Relaxed point defects in Nb3S4 (P-1)

Each is one defect in a periodic cell, named by the atoms that it adds and removes. Nearby atoms may have rearranged, and its site needn't be the most stable one. Unless it was free, the lattice is the bulk crystal's, which may come from another functional.

One interstitial He atom (HeNb24S32), relaxed in r2SCAN+rVV10 with the lattice free:
57
Lattice="-8.3818 -2.7888 -6.1932 -8.3583 -3.2783 6.1372 -1.6789 8.834 6.2452" pbc="T T T"
S -8.376 -1.882 -4.431
Nb -8.371 0.453 -3.178
Nb -10.054 -3.296 -3.03
S -6.697 -0.987 -1.776
S -10.048 -0.928 -1.665
S -3.349 -0.917 -1.674
S -11.711 -3.998 -1.378
S -8.367 2.075 -1.314
Nb -11.929 -0.038 -0.019
Nb -8.153 -0.044 -0.005
Nb -5.229 -0.027 -0.023
Nb -1.465 -0.036 -0.002
S -15.054 -2.168 1.291
S -11.731 -2.171 1.273
S -8.339 -2.158 1.28
S -11.708 3.901 1.357
S -8.397 3.905 1.364
S -5.044 3.933 1.411
S -10.044 0.842 1.642
S -3.345 0.852 1.666
S -13.4 0.89 1.752
S -6.682 0.913 1.752
Nb -13.387 -2.866 2.926
Nb -10.038 -2.833 2.906
Nb -13.404 3.228 2.993
Nb -10.053 3.203 3.012
Nb -6.721 3.24 3.02
Nb -3.351 3.231 3.046
Nb -11.717 -0.559 3.142
Nb -15.092 -0.514 3.136
Nb -8.351 -0.512 3.131
Nb -5.012 -0.533 3.176
Nb -8.381 5.516 3.237
Nb -5.04 5.562 3.246
S -11.73 1.787 4.407
S -5.029 1.805 4.419
S -15.076 1.844 4.519
S -8.381 1.84 4.524
S -13.448 -1.234 4.758
S -9.988 -1.236 4.756
S -6.709 -1.201 4.807
S -10.077 4.841 4.872
S -6.7 4.856 4.889
S -3.374 4.875 4.894
He -11.713 -0.336 6.159
Nb -16.954 2.742 6.173
Nb -13.19 2.721 6.191
Nb -10.259 2.736 6.177
Nb -6.502 2.732 6.189
S -10.021 0.659 7.547
S -6.705 6.693 7.546
S -15.07 3.617 7.839
S -8.38 3.636 7.838
S -11.718 3.667 7.953
Nb -8.364 5.991 9.195
Nb -10.034 2.26 9.396
S -10.043 4.59 10.604
